Relaxed surfaces of KAuH3 (I4/mmm)

Miller indices refer to the conventional cell with roughly a = 5.8 Å, c = 8.2 Å. A slab's termination, or an adsorbate's site, needn't be the most stable one. Unless it was free, the lattice is the bulk crystal's, which may come from another functional.

A (100) slab (8 Au, 24 H and 8 K atoms), relaxed in r2SCAN+rVV10:
40
Lattice="5.7492 0 0 0 8.3384 0 0 0 26.5325" pbc="T T F"
H 1.145 0 7.739
H 4.604 0 7.739
Au 0 0 8.905
K 2.875 2.042 8.927
K 2.875 6.296 8.927
H 0 2.522 9.023
H 0 5.816 9.023
Au 0 4.169 9.099
H 1.168 0 10.075
H 4.582 0 10.075
H 1.696 4.169 10.627
H 4.053 4.169 10.627
Au 2.875 0 11.849
H 2.875 1.655 11.838
K 0 2.053 11.83
Au 2.875 4.169 11.801
K 0 6.285 11.83
H 2.875 6.684 11.838
H 1.7 4.169 12.974
H 4.05 4.169 12.974
H 1.175 0 13.559
H 4.574 0 13.559
Au 0 0 14.732
K 2.875 2.116 14.703
H 0 2.514 14.694
Au 0 4.169 14.684
H 0 5.824 14.694
K 2.875 6.222 14.703
H 1.179 0 15.905
H 4.571 0 15.905
H 1.707 4.169 16.458
H 4.042 4.169 16.458
Au 2.875 0 17.434
H 2.875 1.647 17.51
H 2.875 6.692 17.51
K 0 2.127 17.606
Au 2.875 4.169 17.627
K 0 6.211 17.606
H 1.73 4.169 18.794
H 4.02 4.169 18.794

A (112) slab (8 Au, 24 H and 8 K atoms), relaxed in r2SCAN+rVV10:
40
Lattice="5.8231 0 0 0 8.1306 0 0 0 26.67" pbc="T T F"
H 1.299 0 7.881
H 4.508 4.065 7.927
Au 0.092 0 8.992
H 0.065 1.642 8.96
K 2.924 2.056 8.969
Au 5.732 4.065 9.035
K 2.924 6.075 8.969
H 0.065 6.489 8.96
H 4.66 0 10.055
H 1.197 4.065 10.081
H 1.76 0 10.718
H 4.146 4.065 10.712
Au 2.949 0 11.883
K 0.06 2.036 11.865
H 2.978 2.418 11.894
Au 2.978 4.065 11.896
H 2.978 5.713 11.894
K 0.06 6.094 11.865
H 4.156 0 13.021
H 1.813 4.065 13.081
H 1.319 0 13.589
H 4.799 4.065 13.649
Au 0.154 0 14.774
H 0.154 1.647 14.776
K 3.072 2.029 14.805
Au 0.183 4.065 14.787
K 3.072 6.101 14.805
H 0.154 6.483 14.776
H 4.809 0 15.958
H 1.372 4.065 15.952
H 1.935 0 16.589
H 4.295 4.065 16.615
Au 3.223 0 17.635
K 0.208 2.009 17.701
H 3.067 2.423 17.71
Au 3.04 4.065 17.678
H 3.067 5.707 17.71
K 0.208 6.121 17.701
H 4.448 0 18.743
H 1.833 4.065 18.789

A (101) slab (12 Au, 36 H and 12 K atoms), relaxed in r2SCAN+rVV10 with the first 28 atoms held:
60
Lattice="5.8231 0 0 -0.1469 9.9997 0 0 0 29.7596" pbc="T T F"
H 1.826 0.919 12.297
H 2.985 2.961 12.297
H 4.664 5.919 12.297
H 0 7.961 12.297
K 0.073 3.264 12.513
K 2.912 8.264 12.513
H 4.781 0.591 12.754
H 1.796 5.591 12.754
Au 2.985 4.916 13.696
Au 0 9.916 13.696
H 4.174 4.242 14.639
H 1.189 9.242 14.639
K 3.059 1.569 14.88
K 0.073 6.569 14.88
H 0.147 1.872 15.096
H 1.306 3.914 15.096
H 2.985 6.872 15.096
H 4.144 8.914 15.096
Au 0.147 3.222 16.063
Au 2.985 8.222 16.063
H 4.811 2.53 17.03
H 0.147 4.572 17.03
H 1.826 7.53 17.03
H 2.985 9.572 17.03
K 3.059 4.875 17.246
K 0.073 9.875 17.246
H 1.943 2.202 17.487
H 4.781 7.202 17.487
K 2.839 1.642 7.871
H 4.536 3.755 7.956
H 1.614 9.176 8.027
Au 5.735 3.196 8.938
Au 2.737 8.463 9.006
H 1.181 2.625 9.827
H 3.917 7.701 9.874
K 2.927 5.085 10.033
K -0.116 9.854 10.164
H 2.969 0.258 10.373
H 4.148 2.301 10.366
H 0.014 5.258 10.371
H 1.161 7.297 10.372
Au 2.985 1.612 11.337
Au 0.011 6.602 11.339
Au 3.137 1.521 18.415
Au 0.174 6.525 18.384
H 1.371 5.851 19.316
H 4.319 0.842 19.372
K 0.177 3.326 19.593
K 3.022 8.087 19.682
H 3.091 3.472 19.841
H 1.384 0.552 19.933
H 4.202 5.53 19.903
H 0.057 8.597 20.014
Au 0.129 -0.001 20.842
Au 3.038 4.818 20.814
H 0.117 1.389 21.744
H 1.92 4.128 21.797
H 3.041 6.113 21.79
H 4.604 9.359 21.757
K 3.045 1.589 21.886

A (301) slab (12 Au, 36 H and 12 K atoms), relaxed in r2SCAN+rVV10 with the first 26 atoms held:
60
Lattice="5.7492 0 0 -2.8746 12.8337 0 0 0 27.3487" pbc="T T F"
H 1.7 3.682 11.515
H 4.049 3.682 11.515
Au 0 12.19 11.726
H -1.174 7.864 11.937
H 1.174 7.864 11.937
H 2.875 0.974 12.098
K 0 1.388 12.193
Au 2.875 3.419 12.66
K 0 5.451 13.127
H 2.875 5.865 13.222
H -1.7 11.809 13.383
H 1.7 11.809 13.383
Au 2.875 7.483 13.594
H 1.7 3.156 13.804
H 4.049 3.156 13.804
H 2.875 9.101 13.966
K 0 9.514 14.061
Au 2.875 11.546 14.528
K 2.875 0.744 14.995
H 0 1.158 15.09
H -1.174 7.102 15.251
H 1.174 7.102 15.251
Au 0 2.776 15.461
H -1.7 11.283 15.672
H 1.7 11.283 15.672
H 0 4.393 15.833
H 1.16 0.113 7.705
H 4.589 0.113 7.705
K 0 10.84 8.586
Au 2.875 12.767 8.854
K 2.875 1.986 9.41
H 0 2.323 9.47
H -1.198 8.488 9.69
H 1.198 8.488 9.69
Au 0 3.941 9.87
H -1.723 12.527 10.007
H 1.723 12.527 10.007
H 0 5.572 10.111
K 2.875 6.118 10.404
Au 0 8.183 10.806
H 0 10.574 11.343
K 2.875 10.172 11.422
K 2.875 4.821 15.996
Au 0 6.825 16.394
H 0 9.298 16.825
H 1.694 2.423 17.103
H 4.055 2.423 17.103
K 2.875 8.814 17.087
Au 0 10.922 17.145
H -1.144 6.553 17.545
H 1.144 6.553 17.545
H 0 12.507 17.599
K 0 0.19 17.913
Au 2.875 2.195 18.244
H 2.875 4.57 18.722
K 0 4.354 18.967
Au 2.875 6.189 19.094
H 1.734 1.94 19.385
H 4.015 1.94 19.385
H 2.875 7.751 19.578

A (213) slab (12 Au, 36 H and 12 K atoms), relaxed in r2SCAN+rVV10 with the first 24 atoms held:
60
Lattice="5.8231 0 0 2.8381 12.5384 0 0 0 28.2247" pbc="T T F"
H 4.174 6.964 11.922
H 0.147 0.264 12.124
K 3.059 0.626 12.21
H 7.129 6.833 12.469
Au 5.97 2.603 12.682
H 7.649 10.911 12.895
K 3.059 4.58 13.154
H 5.97 4.942 13.24
H 4.781 10.78 13.442
Au 5.97 6.557 13.626
H 1.336 2.334 13.81
H 5.97 8.173 14.011
K 3.059 8.534 14.098
H 4.291 2.203 14.357
Au 5.97 10.511 14.57
H 4.811 6.281 14.782
K 3.059 12.489 15.041
H 3.132 0.312 15.128
H 1.943 6.151 15.33
Au 3.132 1.927 15.513
H 7.159 10.242 15.697
H 3.132 3.543 15.899
K 6.044 3.904 15.985
H 4.291 10.112 16.244
H 4.734 12.048 7.842
H 4.237 3.429 8.826
K 5.874 1.009 9.146
Au 5.81 11.899 9.06
H 3.002 1.6 9.493
H 1.678 7.409 9.808
Au 3.033 3.2 9.913
H 6.99 11.65 10.214
H 3.018 4.822 10.276
K 5.893 5.216 10.25
H 4.164 11.439 10.618
H 1.772 2.947 10.949
Au 2.886 7.178 10.9
K 5.886 9.254 11.03
H 3.031 9.581 11.372
H 4.766 2.874 11.578
Au 2.997 11.184 11.751
Au 3.136 5.881 16.448
H 1.963 1.648 16.675
K 6.029 7.854 16.754
H 3.134 8.242 16.984
Au 3.087 9.863 17.349
H 4.912 1.539 17.388
H 4.305 5.622 17.615
H 3.135 11.468 17.744
K 6.04 11.872 17.809
H 1.331 5.565 18.286
Au 0.369 1.258 18.393
H 7.726 9.612 18.494
K 3.146 3.23 18.784
H 5.986 3.815 19.135
Au 5.894 5.428 19.329
H 1.6 0.998 19.464
H 5.881 7.07 19.587
K 3.005 7.285 19.58
H 4.677 5.201 20.411
